Relaxed structures from a DFT study of W in place of Nb at the 180° domain wall on (11-20) in R3c LiNbO3

They can include metastable forms and reference structures, such as a clean host or a free molecule. Learned potentials proposed many of the starting structures, and made any amorphous part.

The defect with the wall at one place (Li44Nb43O132W, charge +1), relaxed in r2SCAN+rVV10:
220
Lattice="9.2254 2.9541 0 -9.2254 5.9081 0 4.6119 1.4767 28.1051" pbc="T T T"
O -1.56 2.262 0.289
O 3.053 4.902 0.338
O -6.174 5.219 0.29
O -1.56 7.855 0.338
O 3.149 2.05 0.626
O -1.463 5.003 0.626
Nb 4.096 3.546 1.243
Nb -0.517 6.5 1.244
Nb -2.811 3.525 1.306
Li 0.189 3.574 1.323
Li 7.058 3.584 1.295
Nb -7.421 6.475 1.302
Li -4.426 6.528 1.322
Li 2.446 6.539 1.295
O 5.476 4.987 1.954
O 0.862 7.94 1.953
O 5.449 2.275 2.21
O 0.837 5.229 2.211
O 0.874 1.931 2.262
O -3.739 4.887 2.262
O -1.424 3.401 2.823
O -6.037 6.356 2.824
O 3.187 3.766 2.929
O -1.427 6.719 2.929
O 7.779 3.512 3.168
O 3.167 6.467 3.17
Nb -0.529 2.046 3.826
Nb 6.381 2.046 3.831
Li 2.494 2.089 3.818
Nb -5.144 5.001 3.829
Li -2.119 5.044 3.818
Nb 1.77 4.999 3.831
Li 4.763 4.984 3.834
Li 0.151 7.939 3.831
O 0.884 3.489 4.5
O -3.73 6.444 4.502
O 0.871 0.771 4.737
O -3.742 3.726 4.736
O 5.505 3.391 4.844
O 0.893 6.347 4.842
O 3.196 4.885 5.409
O -1.418 7.842 5.407
O -1.418 2.269 5.476
O -6.032 5.222 5.478
O 3.184 2.021 5.731
O -1.431 4.977 5.727
Nb 1.764 0.582 6.384
Nb -2.848 3.537 6.382
Li 0.158 3.535 6.38
Nb 4.073 3.542 6.382
Li 7.076 3.549 6.38
Li -4.451 6.493 6.387
Nb -0.541 6.498 6.375
Li 2.466 6.502 6.375
O 5.507 4.972 7.056
O 0.892 7.925 7.056
O 5.493 2.251 7.311
O 0.875 5.197 7.296
O 0.886 1.92 7.385
O -3.727 4.872 7.387
O -1.42 3.399 7.961
O 3.2 3.739 8.048
O -6.033 6.351 7.961
O -1.417 6.689 8.042
O 7.806 3.499 8.289
O 3.19 6.45 8.288
Nb 6.388 2.047 8.942
Nb -0.534 2.064 8.936
Li 2.48 2.068 8.945
Nb -5.151 5.016 8.938
Li -2.137 5.02 8.94
Nb 1.759 5.012 8.93
Li 4.782 5.008 8.936
Li 0.169 7.966 8.951
O 0.889 3.494 9.616
O -3.723 6.442 9.618
O 10.122 3.74 9.869
O 0.892 6.352 9.94
O 5.497 6.681 9.868
O 5.518 3.39 9.965
O 3.198 4.878 10.515
O -1.403 7.83 10.507
O 7.802 5.209 10.606
O 3.187 8.158 10.604
O 3.214 2.015 10.849
O -1.429 4.974 10.843
Li 7.083 3.511 11.491
Li 0.186 3.552 11.505
Nb 4.08 3.552 11.479
Li -4.413 6.511 11.517
Nb -0.539 6.485 11.5
Li 2.432 6.472 11.472
Nb 6.403 6.46 11.494
Nb 1.795 9.418 11.499
O 5.487 4.976 12.183
O 0.873 7.938 12.175
O 0.87 5.225 12.414
O 0.882 1.913 12.515
O 5.535 2.266 12.478
O -3.711 4.879 12.516
O -1.42 3.405 13.071
O 3.159 3.748 13.127
O -6.018 6.371 13.07
O -1.489 6.745 13.127
O 3.151 6.464 13.345
O 7.733 3.497 13.404
Li 2.535 2.087 13.994
Nb 8.738 4.995 14.021
Li -2.1 5.055 13.983
Nb 4.11 7.913 13.988
Li 0.148 7.999 14.038
W 6.406 2.1 14.121
Nb 1.785 5 14.076
Li 4.755 5.031 14.062
O 0.834 3.521 14.722
O -3.735 6.54 14.688
O 5.403 3.369 14.979
O 9.954 3.734 15.035
O 0.751 6.365 14.988
O 5.349 6.712 15.027
O 3.119 4.856 15.592
O -1.549 7.831 15.557
O 3.086 8.141 15.648
O 7.683 5.185 15.66
O 2.977 2.116 15.94
O -1.652 5.093 15.936
Li 8.304 3.55 16.62
Nb -0.282 6.52 16.641
Li 3.692 6.513 16.609
Nb 6.645 6.534 16.572
Nb 2.035 9.474 16.56
Li 1.276 3.523 16.666
Nb 4.241 3.615 16.721
Li -3.295 6.498 16.675
O 5.275 5.086 17.262
O 0.637 8.038 17.261
O 9.895 4.839 17.537
O 5.276 7.794 17.533
O 5.245 2.234 17.566
O 0.636 5.174 17.567
O -1.685 6.694 18.119
O 2.925 3.726 18.156
O 7.554 6.332 18.245
O 2.925 9.263 18.248
O 7.558 3.626 18.483
O 2.944 6.562 18.48
Li 3.612 2.069 19.175
Nb 6.641 2.143 19.152
Li -1.026 5.051 19.161
Nb 1.999 5.133 19.216
Li 5.974 5.094 19.169
Nb 8.967 5.075 19.163
Nb 4.348 8.026 19.163
Li 1.339 8.067 19.159
O 0.634 3.631 19.825
O -3.987 6.585 19.812
O 0.618 6.346 20.046
O 5.234 3.392 20.051
O 9.836 3.731 20.165
O 5.222 6.682 20.163
O 7.533 5.201 20.723
O 2.92 8.152 20.728
O 2.941 4.879 20.796
O -1.677 7.821 20.776
O 2.924 2.151 21.049
O -1.691 5.103 21.044
Li 1.349 3.562 21.737
Nb 4.357 3.575 21.73
Li 8.27 3.59 21.705
Li -3.27 6.526 21.718
Li 3.675 6.55 21.722
Nb 6.658 6.538 21.719
Nb 2.046 9.494 21.72
Nb -0.285 6.539 21.753
O 5.243 5.094 22.381
O 0.626 8.049 22.378
O 9.848 4.855 22.633
O 5.234 7.812 22.632
O 5.236 2.232 22.689
O 0.62 5.194 22.685
O 2.923 3.732 23.254
O -1.688 6.686 23.252
O 7.552 6.351 23.37
O 2.939 9.305 23.371
O 7.546 3.629 23.598
O 2.933 6.586 23.599
Li 3.653 2.136 24.272
Nb 6.651 2.137 24.285
Li 5.933 5.042 24.291
Li -0.955 5.086 24.278
Nb 2.048 5.081 24.275
Nb 8.955 5.078 24.28
Li 1.325 7.992 24.293
Nb 4.344 8.032 24.28
O 0.649 3.612 24.932
O -3.96 6.564 24.936
O 5.246 3.353 25.17
O 0.63 6.308 25.172
O 9.85 3.722 25.282
O 5.238 6.676 25.281
O 7.551 5.188 25.84
O 2.939 8.143 25.84
O 2.985 4.846 25.889
O -1.628 7.801 25.889
O 12.181 5.09 26.147
O 7.568 8.044 26.148
Li 1.366 3.533 26.809
Li 8.247 3.55 26.782
Nb 11.238 3.601 26.803
Li -3.242 6.485 26.811
Li 3.633 6.504 26.781
Nb 6.625 6.555 26.804
Nb 4.328 3.572 26.871
Nb -0.277 6.525 26.864
O 5.282 5.067 27.476
O 0.67 8.022 27.477
O 5.381 2.219 27.762
O 9.994 4.856 27.812
O 0.769 5.172 27.764
O 5.38 7.808 27.811

The defect with the wall at one place (Li44Nb43O132W, charge +1), relaxed in r2SCAN+rVV10:
220
Lattice="9.2254 2.9541 0 -9.2254 5.9081 0 4.6119 1.4767 28.1051" pbc="T T T"
O -1.554 2.253 0.289
O 3.063 4.894 0.335
O -6.169 5.212 0.291
O -1.549 7.847 0.334
O 3.158 2.045 0.625
O -1.454 4.996 0.624
Nb -2.805 3.523 1.31
Nb 4.103 3.538 1.251
Li 0.197 3.57 1.327
Li 7.067 3.577 1.298
Nb -7.415 6.471 1.304
Li -4.421 6.525 1.323
Nb -0.51 6.491 1.252
Li 2.457 6.532 1.299
O 5.482 4.982 1.953
O 0.867 7.935 1.953
O 5.46 2.272 2.208
O 0.848 5.227 2.209
O 0.884 1.928 2.26
O -3.73 4.885 2.259
O -1.415 3.395 2.819
O -6.028 6.349 2.822
O 3.193 3.759 2.927
O -1.421 6.711 2.927
O 7.788 3.505 3.167
O 3.177 6.46 3.169
Nb -0.521 2.038 3.829
Nb 6.386 2.045 3.836
Li 2.499 2.08 3.82
Nb -5.137 4.995 3.833
Li -2.113 5.035 3.822
Nb 1.775 4.999 3.837
Li 4.771 4.986 3.836
Li 0.16 7.94 3.833
O 0.889 3.488 4.499
O -3.725 6.442 4.501
O 0.882 0.77 4.732
O -3.731 3.725 4.731
O 5.508 3.388 4.842
O 0.897 6.345 4.84
O 3.199 4.882 5.409
O -1.414 7.84 5.407
O -1.412 2.262 5.472
O -6.027 5.214 5.475
O 3.193 2.019 5.729
O -1.422 4.975 5.725
Nb 1.77 0.583 6.389
Nb -2.841 3.537 6.386
Li 0.158 3.532 6.384
Nb 4.077 3.54 6.386
Li 7.083 3.547 6.385
Li -4.449 6.49 6.391
Nb -0.538 6.497 6.381
Li 2.472 6.501 6.38
O 5.512 4.967 7.053
O 0.897 7.922 7.054
O 5.495 2.25 7.313
O 0.879 5.197 7.298
O 0.893 1.919 7.377
O -3.719 4.87 7.379
O -1.411 3.394 7.952
O -6.025 6.348 7.953
O -1.411 6.687 8.046
O 3.206 3.736 8.053
O 7.811 3.49 8.292
O 3.194 6.441 8.289
Nb 6.388 2.047 8.945
Nb -0.532 2.058 8.942
Li 2.488 2.06 8.949
Nb -5.149 5.011 8.944
Li -2.132 5.012 8.941
Nb 1.763 5.009 8.931
Li 4.798 5.009 8.935
Li 0.182 7.97 8.946
O 0.896 3.49 9.612
O -3.716 6.438 9.614
O 10.131 3.734 9.854
O 0.89 6.346 9.948
O 5.506 6.674 9.855
O 5.517 3.383 9.973
O 3.191 4.881 10.533
O -1.408 7.828 10.526
O 7.81 5.207 10.594
O 3.197 8.155 10.593
O -1.415 4.974 10.847
O 3.226 2.017 10.853
Li 0.165 3.534 11.509
Li 7.1 3.543 11.494
Nb 11.007 3.537 11.507
Nb 4.077 3.563 11.489
Li -4.447 6.483 11.512
Nb -0.529 6.491 11.497
Li 2.448 6.5 11.486
Nb 6.389 6.484 11.502
O 5.507 4.962 12.18
O 0.891 7.927 12.173
O 0.88 5.209 12.429
O 0.896 1.922 12.489
O 5.551 2.242 12.49
O -3.702 4.883 12.495
O -1.398 3.381 13.049
O -5.991 6.353 13.048
O 3.198 3.724 13.161
O -1.457 6.712 13.158
O 7.774 3.47 13.406
O 3.176 6.449 13.363
Li 2.496 2.024 14.045
Li -2.137 4.973 14.029
Nb 4.074 7.921 14.032
Nb 1.781 4.976 14.066
Li 4.794 5.023 14.081
Nb 8.699 4.996 14.059
W -2.796 7.963 14.089
Li 0.212 7.98 14.074
O 0.855 3.502 14.735
O -3.712 6.528 14.711
O 10.106 3.757 14.949
O 5.492 6.739 14.948
O 5.533 3.352 15.011
O 0.893 6.35 15.058
O 3.21 4.889 15.601
O -1.452 7.833 15.563
O 7.75 5.225 15.666
O 3.163 8.198 15.665
O 3.171 2.043 15.921
O -1.463 4.996 15.911
Li 2.526 6.532 16.547
Li 0.126 3.57 16.596
Li 7.094 3.571 16.57
Nb 11.019 3.555 16.634
Nb -0.478 6.444 16.601
Nb 6.401 6.517 16.645
Li -4.494 6.556 16.603
Nb 4.057 3.533 16.669
O 5.449 4.998 17.223
O 0.825 7.971 17.239
O 9.963 4.9 17.544
O 5.341 7.852 17.543
O 5.343 2.288 17.567
O 0.708 5.223 17.569
O 3.016 3.709 18.229
O 7.678 6.349 18.163
O -1.564 6.681 18.195
O 3.065 9.297 18.173
O 7.569 3.613 18.506
O 2.951 6.556 18.497
Nb 6.625 2.121 19.144
Li 3.643 2.065 19.209
Li -0.988 5.033 19.188
Li 5.923 5.031 19.212
Nb 1.977 5.118 19.204
Nb 8.926 5.081 19.189
Li 1.289 8.008 19.207
Nb 4.302 8.036 19.196
O 0.637 3.621 19.839
O -3.97 6.572 19.83
O 5.253 3.371 20.083
O 9.847 3.722 20.147
O 0.635 6.332 20.08
O 5.231 6.67 20.144
O 7.533 5.212 20.7
O 2.919 8.163 20.705
O 2.938 4.863 20.803
O -1.677 7.812 20.795
O -1.684 5.097 21.044
O 2.931 2.145 21.053
Li 1.347 3.588 21.743
Nb 4.348 3.587 21.741
Li 8.241 3.583 21.703
Nb 11.252 3.61 21.73
Li 3.647 6.538 21.719
Li -3.267 6.55 21.73
Nb 6.64 6.561 21.723
Nb -0.297 6.554 21.767
O 5.245 5.099 22.387
O 0.631 8.053 22.386
O 9.847 4.855 22.624
O 5.233 7.81 22.622
O 5.225 2.235 22.706
O 0.61 5.198 22.703
O 2.915 3.725 23.263
O -1.698 6.677 23.263
O 7.554 6.344 23.357
O 2.942 9.299 23.36
O 7.549 3.624 23.594
O 2.935 6.581 23.597
Li 3.661 2.135 24.27
Nb 6.646 2.14 24.291
Li 5.936 5.04 24.293
Li -0.95 5.083 24.275
Nb 2.044 5.081 24.277
Nb 8.951 5.073 24.288
Li 1.332 7.989 24.298
Nb 4.342 8.027 24.287
O 0.647 3.606 24.935
O -3.962 6.556 24.938
O 5.25 3.351 25.174
O 0.635 6.308 25.176
O 9.856 3.72 25.276
O 5.244 6.672 25.276
O 7.554 5.185 25.831
O 2.941 8.139 25.832
O 2.985 4.842 25.891
O -1.628 7.797 25.892
O 12.188 5.084 26.143
O 7.575 8.038 26.147
Li 1.369 3.531 26.809
Li 8.25 3.547 26.784
Nb 11.243 3.602 26.809
Li -3.238 6.484 26.813
Li 3.631 6.501 26.781
Nb 6.629 6.556 26.81
Nb 4.329 3.57 26.877
Nb -0.274 6.522 26.868
O 5.288 5.064 27.475
O 0.675 8.02 27.475
O 5.387 2.216 27.764
O 10.002 4.849 27.807
O 0.776 5.17 27.765
O 5.389 7.801 27.806
